Relaxed surfaces of Ti3Nb2Ru2 (R-3m)

Miller indices refer to the conventional cell with roughly a = 4.4 Å, c = 19.8 Å. A slab's termination, or an adsorbate's site, needn't be the most stable one. Unless it was free, the lattice is the bulk crystal's, which may come from another functional.

A (11-20) slab (10 Nb, 10 Ru and 15 Ti atoms), relaxed in r2SCAN:
35
Lattice="6.9865 0 0 -2.7874 7.1171 0 0 0 23.6059" pbc="T T F"
Nb 2.787 1.067 7.311
Nb 1.412 6.051 7.311
Ti 0.595 3.024 7.449
Ti 3.604 4.093 7.449
Ti 0 0 7.556
Ru 5.19 2.01 7.572
Ru -0.991 5.107 7.572
Ti 4.849 0.538 9.587
Ru 0.402 1.51 9.597
Nb 2.945 2.512 9.559
Nb 1.255 4.605 9.559
Ru 3.797 5.607 9.597
Ti -0.65 6.579 9.587
Ti -1.394 3.559 9.656
Ti 0 0 11.803
Nb 2.659 1.049 11.803
Ru 5.219 2.038 11.803
Ti 0.703 3.006 11.803
Ti 3.496 4.111 11.803
Ru -1.019 5.079 11.803
Nb 1.54 6.068 11.803
Ti -1.394 3.559 13.95
Ti 4.849 0.538 14.019
Ru 0.402 1.51 14.009
Nb 2.945 2.512 14.047
Nb 1.255 4.605 14.047
Ru 3.797 5.607 14.009
Ti -0.65 6.579 14.019
Ti 0 0 16.05
Ru 5.19 2.01 16.034
Ru -0.991 5.107 16.034
Ti 0.595 3.024 16.157
Ti 3.604 4.093 16.157
Nb 2.787 1.067 16.295
Nb 1.412 6.051 16.295

A (10-17) slab (10 Nb, 10 Ru and 15 Ti atoms), relaxed in r2SCAN:
35
Lattice="4.4129 0 0 -2.2065 11.0381 0 0 0 23.9878" pbc="T T F"
Nb 0 3.386 7.386
Ti 0 6.693 7.499
Ti 2.206 1.7 7.598
Nb 2.206 4.862 7.554
Ti 0 9.781 7.564
Ru 0 0.288 7.671
Ru 2.206 8.196 7.663
Ru 2.206 0.214 9.729
Ti 0 1.789 9.71
Ru 2.206 3.334 9.723
Nb 2.206 6.516 9.679
Ti 2.206 9.726 9.676
Ti 0 4.845 9.809
Nb 0 8.046 9.798
Ti 2.206 1.794 11.881
Nb 0 0.11 12.032
Ru 0 3.314 11.96
Ti 2.206 4.863 11.994
Ru 0 6.413 12.027
Nb 0 9.616 11.956
Ti 2.206 7.933 12.107
Nb 0 1.68 14.189
Ti 0 4.881 14.178
Ti 2.206 0 14.311
Nb 2.206 3.21 14.308
Ru 2.206 6.392 14.265
Ti 0 7.938 14.277
Ru 2.206 9.512 14.259
Ru 2.206 1.53 16.324
Ru 0 9.438 16.317
Nb 2.206 4.864 16.433
Ti 2.206 8.026 16.39
Ti 2.206 10.983 16.423
Ti 0 3.033 16.488
Nb 0 6.341 16.602

A (0001) slab (4 Nb, 4 Ru and 6 Ti atoms), relaxed in r2SCAN with the first 6 atoms held:
14
Lattice="4.4129 0 0 -2.2065 3.8217 0 0 0 26.6736" pbc="T T F"
Ti 0 2.548 10.862
Nb 2.206 1.274 11.979
Nb 0 0 12.778
Ti 0 2.548 13.895
Ru 2.206 1.274 14.724
Ti 0 0 15.631
Ti 0 0 7.559
Ru 0 2.548 8.347
Ti 2.206 1.274 9.059
Ru 0 0 10.014
Ru 0 2.548 16.53
Ti 2.206 1.274 17.386
Nb 0 0 18.417
Nb 0 2.548 19.088

A (01-12) slab (16 Nb, 16 Ru and 24 Ti atoms), relaxed in r2SCAN:
56
Lattice="6.9865 0 0 0 8.8259 0 0 0 29.0142" pbc="T T F"
Ti 6.959 0 7.686
Ti 5.106 2.361 8.085
Ti 5.106 6.465 8.085
Nb 2.874 0 8.36
Nb 2.691 4.413 8.391
Ru 0.376 2.079 8.991
Ru 0.376 6.746 8.991
Ru 5.225 0 9.418
Ru 5.183 4.413 9.459
Nb 2.994 2.212 9.835
Nb 2.994 6.614 9.835
Ti 0.722 4.413 10.332
Ti 0.768 0 10.44
Ti 5.603 2.213 11.015
Ti 5.603 6.613 11.015
Ti 3.486 4.413 11.441
Ti 3.501 0 11.451
Nb 1.294 2.209 11.999
Nb 1.294 6.617 11.999
Ru 5.974 0 12.479
Ru 5.983 4.413 12.473
Ru 3.817 2.207 12.985
Ru 3.817 6.619 12.985
Nb 1.546 4.413 13.444
Nb 1.553 0 13.468
Ti 6.283 2.204 13.98
Ti 6.283 6.622 13.98
Ti 4.201 0 14.513
Ti 4.197 4.413 14.501
Ti 2.115 2.209 15.035
Ti 2.115 6.617 15.035
Nb 6.846 4.413 15.546
Nb 6.852 0 15.57
Ru 4.582 2.206 16.029
Ru 4.582 6.62 16.029
Ru 2.416 0 16.541
Ru 2.425 4.413 16.535
Nb 0.118 2.204 17.015
Nb 0.118 6.622 17.015
Ti 4.912 0 17.573
Ti 4.897 4.413 17.564
Ti 2.795 2.2 17.999
Ti 2.795 6.626 17.999
Ti 0.643 4.413 18.574
Ti 0.69 0 18.682
Nb 5.405 2.201 19.179
Nb 5.405 6.624 19.179
Ru 3.216 0 19.555
Ru 3.173 4.413 19.596
Ru 1.036 2.333 20.023
Ru 1.036 6.492 20.023
Nb 5.708 0 20.623
Nb 5.525 4.413 20.654
Ti 3.292 2.052 20.929
Ti 3.292 6.774 20.929
Ti 1.439 4.413 21.329

A (10-14) slab (8 Nb, 8 Ru and 12 Ti atoms), relaxed in r2SCAN:
28
Lattice="4.4129 0 0 0 8.2635 0 0 0 26.3044" pbc="T T F"
Nb 0 4.554 7.574
Ti 2.206 6.655 7.899
Ru 0 8.036 8.382
Ti 2.206 1.324 8.649
Ru 0 2.749 9.165
Ti 2.206 4.175 9.5
Nb 0 5.769 9.855
Nb 2.206 7.261 10.385
Ti 0 0.616 10.715
Ru 2.206 2.065 11.19
Ti 0 3.574 11.679
Ru 2.206 5.044 12.076
Ti 0 6.483 12.572
Nb 2.206 8.144 12.884
Nb 0 1.313 13.42
Ti 2.206 2.974 13.732
Ru 0 4.413 14.229
Ti 2.206 5.883 14.625
Ru 0 7.392 15.114
Ti 2.206 0.577 15.59
Nb 0 2.196 15.919
Nb 2.206 3.688 16.449
Ti 0 5.282 16.805
Ru 2.206 6.708 17.139
Ti 0 8.133 17.655
Ru 2.206 1.421 17.922
Ti 0 2.803 18.405
Nb 2.206 4.903 18.73

A (21-37) slab (16 Nb, 16 Ru and 24 Ti atoms), relaxed in r2SCAN:
56
Lattice="9.368 0 0 -2.0923 9.1314 0 0 0 23.8708" pbc="T T F"
Nb 7.024 7.969 7.353
Ti 5.859 2.703 7.521
Nb 6.154 5.726 7.495
Ti 0.336 1.8 7.609
Ti 2.238 6.811 7.643
Ru 4.976 0.314 7.72
Ru 1.375 4.23 7.761
Nb 3.035 1.853 8.568
Ti -0.537 5.759 8.656
Nb 0.034 8.496 8.666
Ti 7.294 0.491 8.803
Ru 8.036 3.151 8.791
Ti 3.64 4.526 8.772
Ru 4.459 7.085 8.815
Nb 6.137 4.735 9.927
Ru 0.293 0.845 9.98
Nb 5.302 2.16 10.024
Ti 1.078 3.46 10.018
Ru 1.813 6.09 10.007
Ti 6.795 7.379 10.046
Ti 2.56 8.632 9.976
Nb -0.113 7.555 11.241
Ti 2.581 1.12 11.302
Ti 7.822 2.309 11.269
Ru 3.399 3.697 11.295
Nb -0.92 5.019 11.317
Ti 4.161 6.29 11.309
Ru 4.929 8.886 11.302
Nb 5.078 1.266 12.554
Ru 0.759 2.588 12.575
Ti 5.704 3.975 12.602
Ti 1.576 5.164 12.569
Ru 6.504 6.53 12.568
Nb 2.179 7.861 12.63
Ti 7.272 9.125 12.562
Nb 8.224 4.124 13.847
Ti 4.638 8.036 13.825
Ru 2.345 0.194 13.864
Nb 7.388 1.549 13.944
Ti 3.079 2.824 13.853
Ru 3.865 5.439 13.891
Ti -0.494 6.784 13.895
Ti 0.517 1.758 15.099
Ru 5.489 3.133 15.08
Ti 6.232 5.794 15.068
Ru 6.975 8.33 15.056
Ti 4.694 0.526 15.215
Nb 2.031 6.92 15.204
Nb 1.123 4.432 15.303
Ru 2.783 2.054 16.11
Ru -0.819 5.97 16.151
Ti -0.173 8.604 16.228
Ti 3.822 4.484 16.262
Nb 7.372 0.558 16.375
Ti 7.667 3.582 16.35
Nb 4.41 7.446 16.518

A (1 0 -1 10) slab (12 Nb, 12 Ru and 18 Ti atoms), relaxed in r2SCAN with the first 16 atoms held:
42
Lattice="4.4129 0 0 0 14.304 0 0 0 24.793" pbc="T T F"
Nb 2.206 12.198 10.451
Ti 0 10.555 10.866
Ru 2.206 9.044 11.025
Ti 0 7.497 11.254
Ru 2.206 5.95 11.482
Ti 0 4.438 11.641
Nb 2.206 2.796 12.056
Nb 0 1.298 12.189
Ti 2.206 13.959 12.604
Ru 0 12.448 12.763
Ti 2.206 10.9 12.992
Ru 0 9.353 13.22
Ti 2.206 7.842 13.379
Nb 0 6.199 13.795
Nb 2.206 4.701 13.927
Ti 0 3.059 14.342
Ti 0 3.768 7.564
Ti 0 0.781 7.834
Ru 2.206 2.306 7.754
Ru 2.206 13.49 8.179
Ti 0 12.001 8.279
Nb 2.206 10.19 8.638
Nb 0 8.693 8.725
Ti 2.206 7.053 9.135
Ru 0 5.628 9.358
Ti 2.206 4.126 9.475
Ru 0 2.582 9.747
Ti 2.206 1.059 9.91
Nb 0 13.716 10.307
Ru 2.206 1.549 14.493
Ti 0 14.299 14.74
Ru 2.206 12.774 14.956
Ti 0 11.258 15.153
Nb 2.206 9.621 15.484
Nb 0 8.154 15.682
Ti 2.206 6.392 15.989
Ru 0 4.884 16.069
Ti 2.206 3.34 16.426
Ru 0 1.812 16.531
Ti 2.206 0.404 16.805
Nb 2.206 11.625 17.229
Nb 0 13.128 17.239
